Relaxed surfaces of TiSc2N3 (I4/mmm)

Miller indices refer to the conventional cell with roughly a = 3.1 Å, c = 13.3 Å. A slab's termination, or an adsorbate's site, needn't be the most stable one. Unless it was free, the lattice is the bulk crystal's, which may come from another functional.

A (001) slab (6 N, 4 Sc and 2 Ti atoms), relaxed in r2SCAN:
12
Lattice="3.1172 0 0 0 3.1172 0 0 0 25.8229" pbc="T T F"
Sc 0 0 7.507
N 1.559 1.559 7.515
N 0 0 9.607
Ti 1.559 1.559 9.638
N 1.559 1.559 11.746
Sc 0 0 11.795
Sc 1.559 1.559 14.028
N 0 0 14.077
Ti 0 0 16.185
N 1.559 1.559 16.216
N 0 0 18.308
Sc 1.559 1.559 18.316

A (110) slab (15 N, 10 Sc and 5 Ti atoms), relaxed in r2SCAN:
30
Lattice="4.4084 0 0 -2.2042 6.5818 0 0 0 23.7168" pbc="T T F"
N 0 2.082 7.43
N 2.204 4.5 7.43
Sc 2.204 2.147 7.462
Sc 0 4.435 7.462
N 2.204 0 7.565
Ti 0 0 7.689
N 2.204 2.139 9.618
N 0 4.442 9.618
N 0 0 9.676
Ti 2.204 0 9.673
Sc 0 2.195 9.667
Sc 2.204 4.386 9.667
Ti 0 0 11.858
N 2.204 0 11.858
N 0 2.142 11.858
Sc 2.204 2.17 11.858
Sc 0 4.412 11.858
N 2.204 4.44 11.858
N 0 0 14.04
Ti 2.204 0 14.044
N 2.204 2.139 14.099
Sc 0 2.195 14.05
N 0 4.442 14.099
Sc 2.204 4.386 14.05
Ti 0 0 16.028
N 2.204 0 16.152
N 0 2.082 16.287
Sc 2.204 2.147 16.255
Sc 0 4.435 16.255
N 2.204 4.5 16.287
